Relaxed structures from a DFT study of these cases:
- B in place of one Ti atom in the top plane of the Si/Ti-terminated C54-TiSi2(131) surface; axes a < b < c
- B in place of one Ti atom 0.6 Å below the Si/Ti-terminated C54-TiSi2(131) surface; axes a < b < c
- B in place of one Ti atom 2.8 Å below the Si/Ti-terminated C54-TiSi2(131) surface; axes a < b < c
- B in place of one Ti atom 4.6 Å below the Si/Ti-terminated C54-TiSi2(131) surface; axes a < b < c

They can include metastable forms, forms that only their symmetry keeps from distorting, and reference structures, such as a clean host or a free molecule. Many lattices were held, and may come from another functional. Learned potentials proposed many of the starting structures, and made any amorphous part.

A slab (1 B, 40 Si and 19 Ti atoms), relaxed in rev-vdW-DF2 with the first 18 atoms held:
60
Lattice="8.3057 0 0 -4.139 8.8658 0 0 0 23.3" pbc="T T F"
Si -1.577 3.965 5.5
Si 1.216 3.954 5.54
Ti 3.972 3.96 5.52
Ti -2.25 8.393 5.52
Si 0.507 8.398 5.5
Si 3.299 8.387 5.54
Si 0.493 1.588 6.075
Si 3.285 1.577 6.115
Ti 6.042 1.582 6.095
Ti -0.18 6.015 6.095
Si 2.576 6.021 6.075
Si 5.368 6.01 6.115
Ti -0.194 3.316 7.821
Si 2.562 3.321 7.801
Si 5.355 3.31 7.841
Si -0.868 7.743 7.841
Ti 1.889 7.749 7.821
Si 4.646 7.754 7.801
Si 4.61 0.956 8.327
Si -1.614 5.391 8.321
Ti 1.865 0.939 8.374
Si 7.424 0.929 8.385
Si 1.199 5.364 8.383
Ti 3.95 5.371 8.37
Si 1.172 2.662 10.13
Ti 3.954 2.673 10.111
Si 6.71 2.664 10.085
Ti -2.269 7.108 10.109
Si 0.471 7.11 10.068
Si 3.274 7.101 10.119
Si 0.463 0.302 10.674
Si 3.257 0.302 10.71
Ti 6.01 0.292 10.708
Ti -0.217 4.73 10.689
Si 2.549 4.727 10.652
Si 5.342 4.729 10.691
Ti -0.226 2.021 12.438
Si 2.533 2.071 12.378
Si -0.877 6.446 12.445
Ti 1.868 6.468 12.371
Si 4.64 6.483 12.379
Si 5.336 2.035 12.458
Si -1.638 4.102 12.971
Ti 3.932 4.121 12.999
Si 0.414 8.541 12.95
Si 3.295 8.499 13.049
Ti -2.291 8.558 12.983
Si 1.187 4.085 13.063
B 1.852 7.361 14.401
Si 6.593 1.522 14.613
Si 1.163 1.48 14.72
Ti 3.908 1.504 14.7
Ti -2.254 5.905 14.67
Si 0.348 5.988 14.749
Si 3.353 5.956 14.77
Ti -0.246 3.532 15.256
Si 2.494 3.632 15.284
Si 5.273 3.593 15.332
Si -3.464 8.021 15.36
Si -0.994 8.043 15.4

A slab (1 B, 40 Si and 19 Ti atoms), relaxed in rev-vdW-DF2 with the first 18 atoms held:
60
Lattice="8.3057 0 0 -4.139 8.8658 0 0 0 23.3" pbc="T T F"
Si -1.577 3.965 5.5
Si 1.216 3.954 5.54
Ti 3.972 3.96 5.52
Ti -2.25 8.393 5.52
Si 0.507 8.398 5.5
Si 3.299 8.387 5.54
Si 0.493 1.588 6.075
Si 3.285 1.577 6.115
Ti 6.042 1.582 6.095
Ti -0.18 6.015 6.095
Si 2.576 6.021 6.075
Si 5.368 6.01 6.115
Ti -0.194 3.316 7.821
Si 2.562 3.321 7.801
Si 5.355 3.31 7.841
Si -0.868 7.743 7.841
Ti 1.889 7.749 7.821
Si 4.646 7.754 7.801
Si 4.609 0.963 8.306
Si -1.61 5.39 8.327
Ti 1.855 0.943 8.352
Si 7.424 0.93 8.378
Si 1.204 5.358 8.386
Ti 3.951 5.371 8.388
Si 1.185 2.665 10.128
Ti 3.949 2.689 10.09
Si 6.715 2.665 10.084
Ti -2.271 7.094 10.121
Si 0.486 7.087 10.093
Si 3.269 7.087 10.145
Si 0.453 0.302 10.648
Si 3.224 0.32 10.592
Ti 6.013 0.287 10.651
Ti -0.203 4.72 10.694
Si 2.543 4.749 10.705
Si 5.353 4.714 10.708
Si 2.57 2.013 12.364
Si 5.388 2.004 12.41
Ti -0.172 1.988 12.469
Si -0.851 6.389 12.509
Si 4.642 6.425 12.451
Ti 1.857 6.498 12.539
Si 0.303 8.551 12.681
Ti -2.296 8.501 12.928
Si -1.595 4.033 12.951
Ti 3.969 4.05 12.965
Si 3.306 8.489 13.015
Si 1.26 4.04 13.072
B 1.448 8.408 14.346
Ti 4.009 1.275 14.629
Si 6.619 1.332 14.716
Ti -2.174 5.731 14.712
Si 0.461 5.867 14.704
Si 1.249 1.325 14.763
Si 3.371 5.78 14.758
Ti -0.223 3.379 15.197
Si 2.604 3.444 15.24
Si 5.252 3.428 15.291
Si -3.465 7.848 15.301
Si -0.984 7.91 15.321

A slab (1 B, 40 Si and 19 Ti atoms), relaxed in rev-vdW-DF2 with the first 18 atoms held:
60
Lattice="8.3057 0 0 -4.139 8.8658 0 0 0 23.3" pbc="T T F"
Si -1.577 3.965 5.5
Si 1.216 3.954 5.54
Ti 3.972 3.96 5.52
Ti -2.25 8.393 5.52
Si 0.507 8.398 5.5
Si 3.299 8.387 5.54
Si 0.493 1.588 6.075
Si 3.285 1.577 6.115
Ti 6.042 1.582 6.095
Ti -0.18 6.015 6.095
Si 2.576 6.021 6.075
Si 5.368 6.01 6.115
Ti -0.194 3.316 7.821
Si 2.562 3.321 7.801
Si 5.355 3.31 7.841
Si -0.868 7.743 7.841
Ti 1.889 7.749 7.821
Si 4.646 7.754 7.801
Si 4.611 0.954 8.322
Si -1.606 5.393 8.308
Ti 1.86 0.941 8.369
Si 7.422 0.924 8.372
Si 1.203 5.361 8.385
Ti 3.949 5.375 8.378
Si 1.181 2.659 10.137
Ti 3.941 2.683 10.093
Si 6.74 2.661 10.058
Ti -2.266 7.104 10.099
Si 0.493 7.103 10.081
Si 3.265 7.108 10.149
Si 5.362 4.716 10.637
Si 0.446 0.295 10.67
Si 3.269 0.307 10.689
Ti 6.015 0.303 10.741
Ti -0.198 4.724 10.694
Si 2.537 4.736 10.686
Si 5.337 2.239 12.265
Si 4.686 6.405 12.331
Si 2.53 2.06 12.369
Ti 1.856 6.462 12.446
Ti -0.246 1.969 12.498
Si -0.921 6.356 12.475
Si 0.214 8.411 12.855
Ti -2.301 8.524 12.918
Ti 3.922 4.11 13.015
Si -1.586 4.05 13.068
Si 1.207 4.059 13.091
Si 3.517 8.33 13.196
B 5.993 0.621 13.308
Ti 4.027 1.415 14.581
Si 1.32 1.434 14.745
Ti -2.252 5.848 14.707
Si 0.407 5.909 14.659
Si 3.225 5.943 14.688
Si 6.619 1.488 15.061
Ti -0.191 3.468 15.281
Si 2.585 3.506 15.294
Si 5.304 3.531 15.318
Si -1.058 8.045 15.306
Si -3.554 8.001 15.368

A slab (1 B, 40 Si and 19 Ti atoms), relaxed in rev-vdW-DF2 with the first 18 atoms held:
60
Lattice="8.3057 0 0 -4.139 8.8658 0 0 0 23.3" pbc="T T F"
Si -1.577 3.965 5.5
Si 1.216 3.954 5.54
Ti 3.972 3.96 5.52
Ti -2.25 8.393 5.52
Si 0.507 8.398 5.5
Si 3.299 8.387 5.54
Si 0.493 1.588 6.075
Si 3.285 1.577 6.115
Ti 6.042 1.582 6.095
Ti -0.18 6.015 6.095
Si 2.576 6.021 6.075
Si 5.368 6.01 6.115
Ti -0.194 3.316 7.821
Si 2.562 3.321 7.801
Si 5.355 3.31 7.841
Si -0.868 7.743 7.841
Ti 1.889 7.749 7.821
Si 4.646 7.754 7.801
Si 4.606 0.958 8.314
Si -1.609 5.39 8.328
Ti 1.864 0.942 8.358
Si 7.419 0.933 8.373
Si 1.205 5.362 8.382
Ti 3.948 5.374 8.374
Si 1.212 2.661 10.13
Ti 3.961 2.672 10.113
Si 6.699 2.663 10.083
Ti -2.284 7.102 10.098
Si 0.489 7.089 10.086
Si 3.278 7.1 10.15
Si 0.463 0.319 10.623
Si 3.255 0.302 10.666
Ti 5.997 0.293 10.66
Ti -0.213 4.706 10.71
Si 2.581 4.748 10.677
Si 5.341 4.717 10.729
Ti -0.227 2.019 12.403
Si 2.614 2.049 12.429
Si -0.899 6.477 12.358
Si 4.654 6.459 12.377
Si 5.379 2.015 12.478
Ti 1.847 6.452 12.465
Si 1.195 3.988 12.907
Si 0.441 8.521 12.936
Ti -2.286 8.555 12.905
Si -1.634 4.127 13.007
Si 3.302 8.488 12.951
Ti 3.927 4.131 13.125
B 3.559 6.329 14.207
Si 1.14 1.349 14.623
Si -0.09 5.922 14.617
Si 6.654 1.325 14.693
Ti 3.978 1.362 14.694
Si 2.116 5.069 14.951
Si 5.579 3.571 15.131
Ti 1.876 7.683 15.083
Si -3.562 7.785 15.199
Ti -0.172 3.44 15.251
Si -1.139 7.995 15.332
Si 2.387 2.877 15.97

A slab (1 B, 40 Si and 19 Ti atoms), relaxed in rev-vdW-DF2 with the first 18 atoms held:
60
Lattice="8.3057 0 0 -4.139 8.8658 0 0 0 23.3" pbc="T T F"
Si -1.577 3.965 5.5
Si 1.216 3.954 5.54
Ti 3.972 3.96 5.52
Ti -2.25 8.393 5.52
Si 0.507 8.398 5.5
Si 3.299 8.387 5.54
Si 0.493 1.588 6.075
Si 3.285 1.577 6.115
Ti 6.042 1.582 6.095
Ti -0.18 6.015 6.095
Si 2.576 6.021 6.075
Si 5.368 6.01 6.115
Ti -0.194 3.316 7.821
Si 2.562 3.321 7.801
Si 5.355 3.31 7.841
Si -0.868 7.743 7.841
Ti 1.889 7.749 7.821
Si 4.646 7.754 7.801
Si 4.608 0.958 8.326
Si -1.614 5.388 8.319
Ti 1.865 0.94 8.362
Si 7.425 0.93 8.376
Si 1.195 5.368 8.382
Ti 3.949 5.372 8.368
Si 1.205 2.663 10.142
Ti 3.968 2.669 10.125
Si 6.726 2.658 10.09
Ti -2.274 7.104 10.099
Si 0.47 7.11 10.087
Si 3.218 7.113 10.076
Si 0.463 0.298 10.648
Si 3.252 0.3 10.686
Ti 6.005 0.307 10.701
Ti -0.21 4.727 10.705
Si 2.565 4.735 10.682
Si 5.363 4.718 10.71
Si 4.519 6.523 12.172
Ti -0.151 1.984 12.412
Si 2.594 2.044 12.408
Si -0.846 6.487 12.373
Ti 1.824 6.492 12.419
Si 5.368 2.029 12.517
Si -1.546 3.998 12.885
Ti 3.983 4.179 13.042
Ti -2.325 8.462 12.981
Si 0.418 8.546 13.012
Si 1.284 4.042 13.081
Si 3.245 8.516 13.072
B 5.162 6.197 14.092
Si 6.664 1.422 14.621
Si 0.333 5.91 14.642
Si 1.268 1.338 14.685
Ti 4.02 1.504 14.697
Si 3.115 5.921 14.708
Si -2.02 4.87 15.046
Ti -0.101 3.383 15.228
Si 2.566 3.546 15.263
Ti 1.762 7.915 15.26
Si -3.494 7.826 15.37
Si -0.944 8.095 15.377

A slab (1 B, 40 Si and 19 Ti atoms), relaxed in rev-vdW-DF2 with the first 18 atoms held:
60
Lattice="8.3057 0 0 -4.139 8.8658 0 0 0 23.3" pbc="T T F"
Si -1.577 3.965 5.5
Si 1.216 3.954 5.54
Ti 3.972 3.96 5.52
Ti -2.25 8.393 5.52
Si 0.507 8.398 5.5
Si 3.299 8.387 5.54
Si 0.493 1.588 6.075
Si 3.285 1.577 6.115
Ti 6.042 1.582 6.095
Ti -0.18 6.015 6.095
Si 2.576 6.021 6.075
Si 5.368 6.01 6.115
Ti -0.194 3.316 7.821
Si 2.562 3.321 7.801
Si 5.355 3.31 7.841
Si -0.868 7.743 7.841
Ti 1.889 7.749 7.821
Si 4.646 7.754 7.801
Si 4.61 0.959 8.317
Si -1.611 5.392 8.321
Ti 1.861 0.942 8.354
Si 7.423 0.929 8.37
Si 1.197 5.362 8.379
Ti 3.95 5.37 8.378
Si 1.201 2.65 10.134
Ti 3.969 2.684 10.114
Si 6.717 2.653 10.087
Ti -2.286 7.11 10.107
Si 0.482 7.106 10.073
Si 3.231 7.098 10.107
Si 0.443 0.298 10.629
Si 3.264 0.31 10.651
Ti 6.016 0.291 10.702
Ti -0.201 4.719 10.705
Si 2.559 4.731 10.692
Si 5.363 4.724 10.732
Si -0.851 6.536 12.306
Si 4.498 6.531 12.276
Si 2.603 2.058 12.387
Ti -0.15 1.935 12.45
Si 5.377 2.002 12.49
Ti 1.81 6.459 12.458
Si -1.547 3.985 12.822
Ti -2.302 8.53 12.859
Si 0.419 8.558 12.902
Si 1.228 4.018 13.06
Ti 4.012 4.125 13.066
Si 3.217 8.479 13.124
Si -2.833 6.502 14.575
Si 1.308 1.358 14.661
Ti 3.927 1.376 14.682
B -1.857 4.758 14.675
Si 0.118 5.739 14.666
Si 3.087 5.949 14.8
Si 6.708 1.222 14.931
Ti -0.171 3.314 15.225
Si 2.55 3.519 15.213
Ti 1.429 7.806 15.197
Si 5.419 3.211 15.432
Si -1.226 8.041 15.391

A slab (1 B, 40 Si and 19 Ti atoms), relaxed in rev-vdW-DF2 with the first 18 atoms held:
60
Lattice="8.3057 0 0 -4.139 8.8658 0 0 0 23.3" pbc="T T F"
Si -1.577 3.965 5.5
Si 1.216 3.954 5.54
Ti 3.972 3.96 5.52
Ti -2.25 8.393 5.52
Si 0.507 8.398 5.5
Si 3.299 8.387 5.54
Si 0.493 1.588 6.075
Si 3.285 1.577 6.115
Ti 6.042 1.582 6.095
Ti -0.18 6.015 6.095
Si 2.576 6.021 6.075
Si 5.368 6.01 6.115
Ti -0.194 3.316 7.821
Si 2.562 3.321 7.801
Si 5.355 3.31 7.841
Si -0.868 7.743 7.841
Ti 1.889 7.749 7.821
Si 4.646 7.754 7.801
Si 4.607 0.962 8.325
Si -1.61 5.379 8.322
Ti 1.861 0.941 8.367
Si 7.419 0.934 8.384
Si 1.203 5.359 8.385
Ti 3.949 5.37 8.371
Si 1.207 2.661 10.144
Ti 3.965 2.673 10.126
Si 6.726 2.67 10.115
Ti -2.28 7.109 10.079
Si 0.488 7.094 10.071
Si 3.232 7.122 10.07
Si 0.456 0.328 10.666
Si 3.263 0.291 10.669
Ti 6.003 0.301 10.692
Ti -0.19 4.713 10.731
Si 2.567 4.736 10.671
Si 5.388 4.703 10.697
Si 4.493 6.533 12.144
Si 2.602 2.015 12.424
Si -0.842 6.486 12.366
Ti -0.217 2.049 12.469
Si 5.38 2.038 12.496
Ti 1.859 6.439 12.492
Ti -2.289 8.471 12.931
Si 0.443 8.526 12.915
Ti 4.007 4.149 12.996
Si 1.295 3.993 13.075
Si 3.275 8.507 13.051
Si -1.62 4.254 13.263
B -2.539 6.247 13.72
Si 1.17 1.22 14.711
Ti 3.958 1.319 14.686
Si 6.613 1.322 14.718
Si 0.396 5.703 14.724
Si 3.158 5.797 14.801
Ti 1.683 7.81 15.182
Ti -0.151 3.303 15.313
Si 5.452 3.397 15.318
Si 2.75 3.464 15.33
Si -3.273 7.467 15.269
Si -0.941 7.873 15.455

A slab (1 B, 40 Si and 19 Ti atoms), relaxed in rev-vdW-DF2 with the first 18 atoms held:
60
Lattice="8.3057 0 0 -4.139 8.8658 0 0 0 23.3" pbc="T T F"
Si -1.577 3.965 5.5
Si 1.216 3.954 5.54
Ti 3.972 3.96 5.52
Ti -2.25 8.393 5.52
Si 0.507 8.398 5.5
Si 3.299 8.387 5.54
Si 0.493 1.588 6.075
Si 3.285 1.577 6.115
Ti 6.042 1.582 6.095
Ti -0.18 6.015 6.095
Si 2.576 6.021 6.075
Si 5.368 6.01 6.115
Ti -0.194 3.316 7.821
Si 2.562 3.321 7.801
Si 5.355 3.31 7.841
Si -0.868 7.743 7.841
Ti 1.889 7.749 7.821
Si 4.646 7.754 7.801
Ti 1.861 0.937 8.349
Si 4.605 0.948 8.327
Si -1.612 5.398 8.304
Si 7.423 0.928 8.38
Si 1.213 5.362 8.388
Ti 3.944 5.377 8.382
Si 1.217 2.655 10.132
Ti 3.954 2.662 10.109
Si 6.718 2.652 10.102
Ti -2.262 7.105 10.11
Si 0.499 7.093 10.113
Si 3.271 7.098 10.134
Ti -0.231 4.7 10.603
Si 0.458 0.303 10.658
Si 3.274 0.284 10.7
Ti 6.011 0.294 10.659
Si 5.324 4.72 10.655
Si 2.488 4.76 10.775
Ti -0.178 2.049 12.446
Si 2.541 2.024 12.376
Si 5.377 1.97 12.45
Si -0.912 6.389 12.414
Si 4.652 6.44 12.391
Si -1.652 4.063 12.892
Ti 3.971 4.052 12.929
Ti -2.294 8.5 12.946
Si 1.247 4.33 12.957
Si 0.6 8.304 12.974
Si 3.217 8.459 12.999
B 0.463 6.064 13.982
Ti 3.975 1.399 14.62
Si 1.254 1.418 14.714
Si 6.63 1.451 14.657
Ti -2.137 5.841 14.668
Si 3.4 5.835 14.656
Si 2.523 3.538 15.132
Ti -0.209 3.624 15.093
Ti 1.811 7.8 15.189
Si -3.692 7.938 15.191
Si 5.238 3.561 15.288
Si -1.037 8.057 15.415
Si 0.2 6.043 16.017

A slab (1 B, 40 Si and 19 Ti atoms), relaxed in rev-vdW-DF2 with the first 18 atoms held:
60
Lattice="8.3057 0 0 -4.139 8.8658 0 0 0 23.3" pbc="T T F"
Si -1.577 3.965 5.5
Si 1.216 3.954 5.54
Ti 3.972 3.96 5.52
Ti -2.25 8.393 5.52
Si 0.507 8.398 5.5
Si 3.299 8.387 5.54
Si 0.493 1.588 6.075
Si 3.285 1.577 6.115
Ti 6.042 1.582 6.095
Ti -0.18 6.015 6.095
Si 2.576 6.021 6.075
Si 5.368 6.01 6.115
Ti -0.194 3.316 7.821
Si 2.562 3.321 7.801
Si 5.355 3.31 7.841
Si -0.868 7.743 7.841
Ti 1.889 7.749 7.821
Si 4.646 7.754 7.801
Ti 1.862 0.938 8.346
Si 4.605 0.95 8.323
Si -1.612 5.401 8.309
Si 7.421 0.93 8.378
Si 1.214 5.366 8.385
Ti 3.945 5.379 8.382
Si 1.213 2.646 10.129
Ti 3.954 2.661 10.11
Si 6.721 2.652 10.101
Ti -2.265 7.097 10.126
Si 0.491 7.1 10.092
Si 3.266 7.102 10.148
Ti -0.223 4.705 10.606
Si 0.461 0.303 10.657
Si 3.272 0.283 10.693
Ti 6.011 0.297 10.654
Si 5.328 4.712 10.672
Si 2.493 4.75 10.717
Si 2.559 2.014 12.386
Si 5.397 1.98 12.444
Ti -0.173 2.052 12.45
Si 4.68 6.424 12.416
Si -0.811 6.398 12.461
Si -1.642 4.085 12.902
Si 1.221 4.31 12.883
Ti -2.287 8.492 12.949
Ti 3.975 4.034 12.954
Si 0.575 8.405 12.957
Si 3.183 8.413 12.951
B 0.602 6.007 14.051
Si 2.827 5.849 14.175
Ti 3.998 1.395 14.63
Si 1.279 1.414 14.737
Si 6.671 1.471 14.689
Ti -2.149 5.862 14.683
Ti -0.159 3.688 15.1
Si 2.597 3.453 15.24
Ti 1.783 7.844 15.199
Si 4.561 8.011 15.194
Si 5.327 3.538 15.252
Si -1.154 8.133 15.478
Si 0.078 6.126 16.054

A slab (1 B, 40 Si and 19 Ti atoms), relaxed in rev-vdW-DF2 with the first 18 atoms held:
60
Lattice="8.3057 0 0 -4.139 8.8658 0 0 0 23.3" pbc="T T F"
Si -1.577 3.965 5.5
Si 1.216 3.954 5.54
Ti 3.972 3.96 5.52
Ti -2.25 8.393 5.52
Si 0.507 8.398 5.5
Si 3.299 8.387 5.54
Si 0.493 1.588 6.075
Si 3.285 1.577 6.115
Ti 6.042 1.582 6.095
Ti -0.18 6.015 6.095
Si 2.576 6.021 6.075
Si 5.368 6.01 6.115
Ti -0.194 3.316 7.821
Si 2.562 3.321 7.801
Si 5.355 3.31 7.841
Si -0.868 7.743 7.841
Ti 1.889 7.749 7.821
Si 4.646 7.754 7.801
Ti 1.866 0.938 8.339
Si 4.598 0.955 8.316
Si -1.61 5.391 8.322
Si 7.424 0.93 8.362
Si 1.213 5.362 8.392
Ti 3.943 5.38 8.394
Si 1.228 2.656 10.127
Ti 3.949 2.66 10.126
Si 6.726 2.664 10.084
Ti -2.285 7.095 10.109
Si 0.5 7.097 10.087
Si 3.266 7.119 10.155
Si 0.469 0.309 10.638
Ti 6.001 0.328 10.636
Ti -0.211 4.705 10.643
Si 3.268 0.274 10.694
Si 5.359 4.704 10.672
Si 2.524 4.778 10.762
Ti -0.233 2.011 12.416
Si 2.504 2.029 12.377
Si -0.864 6.414 12.403
Si 4.672 6.4 12.367
Si 5.327 1.995 12.454
Si 1.201 4.145 12.837
Si -1.612 4.093 12.909
Si 0.586 8.36 12.873
Si 3.158 8.385 12.851
Ti -2.276 8.468 12.974
Ti 3.864 4.078 13.069
Ti 3.971 1.334 14.604
Si 1.219 1.406 14.605
Si 6.658 1.278 14.682
B 1.799 4.91 14.686
Ti -2.242 5.757 14.689
Si 4.434 7.875 14.939
Ti -0.198 3.478 15.09
Ti 1.881 7.631 15.093
Si -0.724 7.816 15.072
Si 5.336 3.417 15.173
Si 3.627 5.624 15.302
Si 2.571 3.199 15.579
Si 0.194 5.835 15.785

A slab (1 B, 40 Si and 19 Ti atoms), relaxed in rev-vdW-DF2 with the first 18 atoms held:
60
Lattice="8.3057 0 0 -4.139 8.8658 0 0 0 23.3" pbc="T T F"
Si -1.577 3.965 5.5
Si 1.216 3.954 5.54
Ti 3.972 3.96 5.52
Ti -2.25 8.393 5.52
Si 0.507 8.398 5.5
Si 3.299 8.387 5.54
Si 0.493 1.588 6.075
Si 3.285 1.577 6.115
Ti 6.042 1.582 6.095
Ti -0.18 6.015 6.095
Si 2.576 6.021 6.075
Si 5.368 6.01 6.115
Ti -0.194 3.316 7.821
Si 2.562 3.321 7.801
Si 5.355 3.31 7.841
Si -0.868 7.743 7.841
Ti 1.889 7.749 7.821
Si 4.646 7.754 7.801
Ti 1.86 0.939 8.349
Si 7.428 0.933 8.344
Si 4.592 0.968 8.277
Si -1.616 5.387 8.331
Si 1.204 5.369 8.402
Ti 3.942 5.389 8.406
Si 6.713 2.594 10.12
Si 1.193 2.681 10.121
Ti 3.937 2.687 10.085
Ti -2.28 7.096 10.114
Si 0.499 7.156 10.125
Si 3.192 7.269 10.152
Si 0.535 0.341 10.64
Si 3.18 0.325 10.634
Ti -0.198 4.71 10.668
Si 5.378 4.682 10.692
Si 2.571 4.755 10.672
B 1.798 8.322 11.507
Si 5.461 1.547 12.006
Si 2.552 1.988 12.363
Si 4.656 6.366 12.398
Ti -0.164 1.974 12.471
Si -0.927 6.302 12.475
Ti 1.902 6.374 12.511
Si -1.649 3.983 12.913
Ti 3.974 3.984 12.937
Ti -2.283 8.464 12.941
Si 1.212 4.007 13.055
Si 0.354 8.254 13.091
Si 3.392 8.376 13.168
Si 6.485 1.38 14.425
Ti 3.931 1.302 14.533
Ti -2.262 5.726 14.687
Si 1.254 1.296 14.774
Si 3.348 5.714 14.766
Si 0.363 5.783 14.765
Ti -0.295 3.331 15.157
Si 2.544 3.394 15.248
Ti 1.846 7.802 15.238
Si 5.218 3.408 15.255
Si 4.628 7.838 15.318
Si -1.028 7.907 15.334

A slab (1 B, 40 Si and 19 Ti atoms), relaxed in rev-vdW-DF2 with the first 18 atoms held:
60
Lattice="8.3057 0 0 -4.139 8.8658 0 0 0 23.3" pbc="T T F"
Si -1.577 3.965 5.5
Si 1.216 3.954 5.54
Ti 3.972 3.96 5.52
Ti -2.25 8.393 5.52
Si 0.507 8.398 5.5
Si 3.299 8.387 5.54
Si 0.493 1.588 6.075
Si 3.285 1.577 6.115
Ti 6.042 1.582 6.095
Ti -0.18 6.015 6.095
Si 2.576 6.021 6.075
Si 5.368 6.01 6.115
Ti -0.194 3.316 7.821
Si 2.562 3.321 7.801
Si 5.355 3.31 7.841
Si -0.868 7.743 7.841
Ti 1.889 7.749 7.821
Si 4.646 7.754 7.801
Si 7.428 0.929 8.336
Si 4.581 0.967 8.283
Si -1.608 5.394 8.334
Ti 1.85 0.935 8.38
Si 1.201 5.361 8.4
Ti 3.945 5.393 8.406
Si 1.176 2.67 10.144
Ti 3.949 2.715 10.085
Si 6.66 2.66 10.056
Ti -2.25 7.136 10.111
Si 0.544 7.141 10.074
Si 3.119 7.313 10.186
Si 0.549 0.308 10.73
Si 3.305 0.323 10.658
Ti -0.192 4.725 10.661
Si 5.384 4.748 10.69
Si 2.568 4.803 10.672
B 6.67 0.003 11.834
Si 5.44 1.847 12.203
Si 2.578 2.036 12.363
Si -0.789 6.402 12.449
Si 4.735 6.441 12.402
Ti -0.194 1.934 12.493
Ti 2.008 6.521 12.489
Si -1.601 4.012 12.916
Ti 3.995 4.057 12.943
Si 1.255 4.057 13.017
Ti -2.165 8.51 12.998
Si 0.536 8.459 12.989
Si 3.593 8.384 13.489
Ti 3.991 1.383 14.559
Ti -2.155 5.764 14.673
Si 0.459 5.845 14.677
Si 1.302 1.38 14.786
Si 6.597 1.424 14.774
Si 3.431 5.807 14.777
Ti -0.218 3.423 15.187
Si 2.607 3.475 15.238
Si 5.28 3.482 15.267
Ti 1.88 7.848 15.324
Si -0.833 7.929 15.282
Si -3.47 7.852 15.536

A slab (1 B, 40 Si and 19 Ti atoms), relaxed in rev-vdW-DF2 with the first 18 atoms held:
60
Lattice="8.3057 0 0 -4.139 8.8658 0 0 0 23.3" pbc="T T F"
Si -1.577 3.965 5.5
Si 1.216 3.954 5.54
Ti 3.972 3.96 5.52
Ti -2.25 8.393 5.52
Si 0.507 8.398 5.5
Si 3.299 8.387 5.54
Si 0.493 1.588 6.075
Si 3.285 1.577 6.115
Ti 6.042 1.582 6.095
Ti -0.18 6.015 6.095
Si 2.576 6.021 6.075
Si 5.368 6.01 6.115
Ti -0.194 3.316 7.821
Si 2.562 3.321 7.801
Si 5.355 3.31 7.841
Si -0.868 7.743 7.841
Ti 1.889 7.749 7.821
Si 4.646 7.754 7.801
Si 4.593 0.967 8.292
Si -1.615 5.397 8.34
Ti 1.86 0.944 8.361
Si 7.415 0.933 8.371
Si 1.173 5.373 8.388
Ti 3.952 5.374 8.391
Ti 3.943 2.696 10.079
Si 1.227 2.803 10.071
Ti -2.271 7.14 10.147
Si 3.045 7.125 10.064
Si 0.551 7.159 10.138
Si 6.684 2.54 10.165
Si 0.679 0.535 10.557
Si 5.377 4.705 10.644
Si 3.319 0.316 10.679
Ti -0.225 4.739 10.67
Si 2.604 4.775 10.688
B 3.957 7.971 11.665
Si 2.545 2.025 12.345
Si 5.387 1.964 12.313
Ti -0.194 2.004 12.486
Si 4.835 6.29 12.454
Si -0.825 6.417 12.465
Ti 1.985 6.49 12.469
Ti 3.925 4.063 12.947
Si -1.633 4.055 12.952
Si 1.206 4.076 13.021
Ti -2.285 8.515 12.953
Si 0.456 8.476 12.966
Si 3.349 8.532 13.497
Ti 3.924 1.427 14.552
Si 6.506 1.498 14.683
Ti -2.211 5.807 14.7
Si 0.412 5.866 14.681
Si 1.251 1.382 14.783
Si 3.385 5.829 14.785
Ti -0.257 3.445 15.195
Si 2.522 3.504 15.237
Si -0.909 7.978 15.229
Si 5.183 3.542 15.308
Ti 1.808 7.872 15.302
Si -3.615 7.869 15.428
